Relaxed structures: Pa-3 PtP2(100) on Fd-3m Si(110)

2 cells of PtP2(100) on 3 of Si(110), with [010] along [001]; the film is strained by +0.8% and −4.9% in the plane and +1.1% along its normal. The learned potential PET-MAD placed the film on the substrate, for up to three pairs of terminations. DFT then relaxed up to 6 Å on each side of the interface, with the rest of the substrate held and the rest of the film rigid, and the same atoms of each slab alone.

The interface (6 H, 64 P, 32 Pt and 72 Si atoms), relaxed in r2SCAN+rVV10:
174
Lattice="0 5.431 0 -11.5209 0 0 0 0 60.48" pbc="T T F"
H -11.513 2.223 7.493
H -7.673 2.223 7.493
H -3.832 2.223 7.493
H -9.589 4.58 7.493
H -5.749 4.58 7.493
H -1.909 4.58 7.493
Si -9.593 0.02 8.708
Si -5.753 0.02 8.708
Si -1.913 0.02 8.708
Si -11.513 1.355 8.709
Si -7.672 1.355 8.709
Si -3.832 1.355 8.709
Si -11.515 2.723 10.609
Si -7.675 2.723 10.609
Si -3.834 2.723 10.609
Si -9.594 4.077 10.607
Si -5.754 4.077 10.607
Si -1.914 4.077 10.607
Si -9.599 0.004 12.523
Si -5.758 0.004 12.523
Si -1.918 0.004 12.523
Si -11.517 1.359 12.521
Si -7.677 1.359 12.521
Si -3.836 1.359 12.521
Si -7.681 2.716 14.436
Si -3.84 2.716 14.436
Si 0 2.716 14.436
Si -9.601 4.073 14.436
Si -5.76 4.073 14.436
Si -1.92 4.073 14.436
Si -9.601 0 16.356
Si -5.76 0 16.356
Si -1.92 0 16.356
Si -7.681 1.358 16.356
Si -3.84 1.358 16.356
Si 0 1.358 16.356
Si -7.681 2.716 18.276
Si -3.84 2.716 18.276
Si 0 2.716 18.276
Si -9.601 4.073 18.276
Si -5.76 4.073 18.276
Si -1.92 4.073 18.276
Si -9.601 0 20.196
Si -5.76 0 20.196
Si -1.92 0 20.196
Si -7.681 1.358 20.196
Si -3.84 1.358 20.196
Si 0 1.358 20.196
Si -7.681 2.716 22.117
Si -3.84 2.716 22.117
Si 0 2.716 22.117
Si -9.601 4.073 22.117
Si -5.76 4.073 22.117
Si -1.92 4.073 22.117
Si -9.601 0 24.037
Si -5.76 0 24.037
Si -1.92 0 24.037
Si -7.681 1.358 24.037
Si -3.84 1.358 24.037
Si 0 1.358 24.037
Si -7.679 2.753 25.911
Si -5.75 4.066 25.935
Si -3.814 2.712 25.976
Si -0.003 2.7 25.989
Si -9.601 4.084 25.952
Si -1.907 4.077 25.977
Si -9.556 0.083 27.822
Si -5.767 0.072 27.785
Si -7.653 1.47 27.848
Si -3.808 1.297 27.866
Si -0.023 1.304 27.905
Si -1.923 5.335 27.968
Si -9.682 4.096 29.654
Si -5.556 4.156 29.652
Si -3.926 2.538 29.827
Si -11.489 2.6 29.845
Si -7.6 2.898 29.763
Si -1.959 3.852 29.844
P -1.537 1.319 31.431
P -7.234 1.46 31.514
P -4.465 5.211 31.486
P -10.096 5.256 31.569
Pt -10.872 1.928 32.145
Pt -4.993 1.932 32.122
Pt -2.21 4.636 32.125
Pt -7.944 4.703 32.264
P -8.602 2.534 32.822
P -2.779 2.468 32.775
P -11.5 4.069 32.763
P -5.692 4.071 32.822
P -11.479 1.351 34.407
P -5.701 1.353 34.386
P -8.611 5.212 34.449
P -2.839 5.219 34.394
Pt -7.942 1.925 35.05
Pt -10.837 4.633 35.044
Pt -2.178 1.926 35.055
Pt -5.054 4.638 35.059
P -10.18 2.486 35.699
P -4.402 2.49 35.689
P -7.278 4.062 35.704
P -1.54 4.076 35.691
P -7.294 1.353 37.281
P -1.533 1.353 37.281
P -10.173 5.208 37.283
P -4.413 5.208 37.283
Pt -10.82 1.923 37.929
Pt -5.059 1.923 37.929
Pt -7.939 4.637 37.931
Pt -2.179 4.637 37.931
P -8.585 2.489 38.578
P -2.825 2.489 38.578
P -11.467 4.066 38.579
P -5.707 4.066 38.579
P -11.467 1.352 40.166
P -5.707 1.352 40.166
P -8.586 5.206 40.168
P -2.826 5.206 40.168
Pt -7.941 1.922 40.817
Pt -2.18 1.922 40.817
Pt -10.82 4.637 40.817
Pt -5.06 4.637 40.817
P -10.174 2.492 41.464
P -4.413 2.492 41.464
P -7.296 4.071 41.467
P -1.535 4.071 41.467
P -7.294 1.353 43.055
P -1.533 1.353 43.055
P -10.173 5.208 43.056
P -4.413 5.208 43.056
Pt -10.82 1.923 43.702
Pt -5.059 1.923 43.702
Pt -7.939 4.637 43.704
Pt -2.179 4.637 43.704
P -8.585 2.489 44.351
P -2.825 2.489 44.351
P -11.467 4.066 44.352
P -5.707 4.066 44.352
P -11.467 1.352 45.94
P -5.707 1.352 45.94
P -8.586 5.206 45.941
P -2.826 5.206 45.941
Pt -7.941 1.922 46.59
Pt -2.18 1.922 46.59
Pt -10.82 4.637 46.59
Pt -5.06 4.637 46.59
P -10.174 2.492 47.237
P -4.413 2.492 47.237
P -7.296 4.071 47.24
P -1.535 4.071 47.24
P -7.289 1.345 48.827
P -1.528 1.345 48.827
P -10.172 5.215 48.829
P -4.411 5.215 48.829
Pt -10.832 1.923 49.46
Pt -5.072 1.923 49.46
Pt -7.952 4.638 49.461
Pt -2.192 4.638 49.461
P -8.609 2.49 50.101
P -2.848 2.49 50.101
P -11.49 4.07 50.104
P -5.729 4.07 50.104
P -11.465 1.373 51.781
P -5.705 1.373 51.781
P -8.584 5.195 51.78
P -2.823 5.195 51.78
Pt -7.959 1.958 52.258
Pt -2.198 1.958 52.258
Pt -10.836 4.608 52.259
Pt -5.075 4.608 52.259
P -10.092 2.528 53.011
P -4.332 2.528 53.011
P -7.212 4.042 53.009
P -1.451 4.042 53.009

The strained slab of Pa-3 PtP2(100) alone (64 P and 32 Pt atoms), relaxed in r2SCAN+rVV10:
96
Lattice="0 5.431 0 -11.5209 0 0 0 0 34.56" pbc="T T F"
P -7.134 1.392 6.477
P -1.373 1.392 6.477
P -10.014 5.243 6.477
P -4.254 5.243 6.477
Pt -10.762 1.924 7.303
Pt -5.002 1.924 7.303
Pt -7.882 4.711 7.303
Pt -2.122 4.711 7.303
P -8.488 2.498 7.773
P -2.728 2.498 7.773
P -11.369 4.137 7.773
P -5.608 4.137 7.773
P -11.447 1.402 9.414
P -5.686 1.402 9.414
P -8.566 5.232 9.414
P -2.805 5.232 9.414
Pt -7.905 1.958 10.057
Pt -2.144 1.958 10.057
Pt -10.784 4.677 10.057
Pt -5.024 4.677 10.057
P -10.13 2.537 10.709
P -4.369 2.537 10.709
P -7.249 4.098 10.709
P -1.488 4.098 10.709
P -7.262 1.39 12.301
P -1.502 1.39 12.301
P -10.141 5.244 12.303
P -4.381 5.244 12.303
Pt -10.788 1.959 12.948
Pt -5.027 1.959 12.948
Pt -7.907 4.673 12.951
Pt -2.147 4.673 12.951
P -8.553 2.525 13.598
P -2.793 2.525 13.598
P -11.435 4.103 13.598
P -5.675 4.103 13.598
P -11.436 1.388 15.186
P -5.675 1.388 15.186
P -8.554 5.242 15.187
P -2.794 5.242 15.187
Pt -7.909 1.958 15.837
Pt -2.148 1.958 15.837
Pt -10.788 4.673 15.837
Pt -5.028 4.673 15.837
P -10.142 2.528 16.484
P -4.381 2.528 16.484
P -7.264 4.107 16.487
P -1.503 4.107 16.487
P -7.262 1.39 18.074
P -1.502 1.39 18.074
P -10.141 5.244 18.076
P -4.381 5.244 18.076
Pt -10.788 1.959 18.722
Pt -5.027 1.959 18.722
Pt -7.907 4.673 18.724
Pt -2.147 4.673 18.724
P -8.553 2.525 19.371
P -2.793 2.525 19.371
P -11.435 4.103 19.372
P -5.675 4.103 19.372
P -11.436 1.388 20.959
P -5.675 1.388 20.959
P -8.554 5.242 20.96
P -2.794 5.242 20.96
Pt -7.909 1.958 21.61
Pt -2.148 1.958 21.61
Pt -10.788 4.673 21.61
Pt -5.028 4.673 21.61
P -10.142 2.528 22.257
P -4.381 2.528 22.257
P -7.264 4.107 22.26
P -1.503 4.107 22.26
P -7.257 1.381 23.847
P -1.496 1.381 23.847
P -10.14 5.252 23.849
P -4.379 5.252 23.849
Pt -10.8 1.96 24.48
Pt -5.04 1.96 24.48
Pt -7.92 4.674 24.48
Pt -2.16 4.674 24.48
P -8.577 2.526 25.121
P -2.817 2.526 25.121
P -11.458 4.107 25.124
P -5.698 4.107 25.124
P -11.433 1.409 26.801
P -5.673 1.409 26.801
P -8.552 5.231 26.8
P -2.791 5.231 26.8
Pt -7.927 1.995 27.278
Pt -2.166 1.995 27.278
Pt -10.804 4.645 27.279
Pt -5.043 4.645 27.279
P -10.06 2.564 28.031
P -4.3 2.564 28.031
P -7.18 4.078 28.029
P -1.419 4.078 28.029
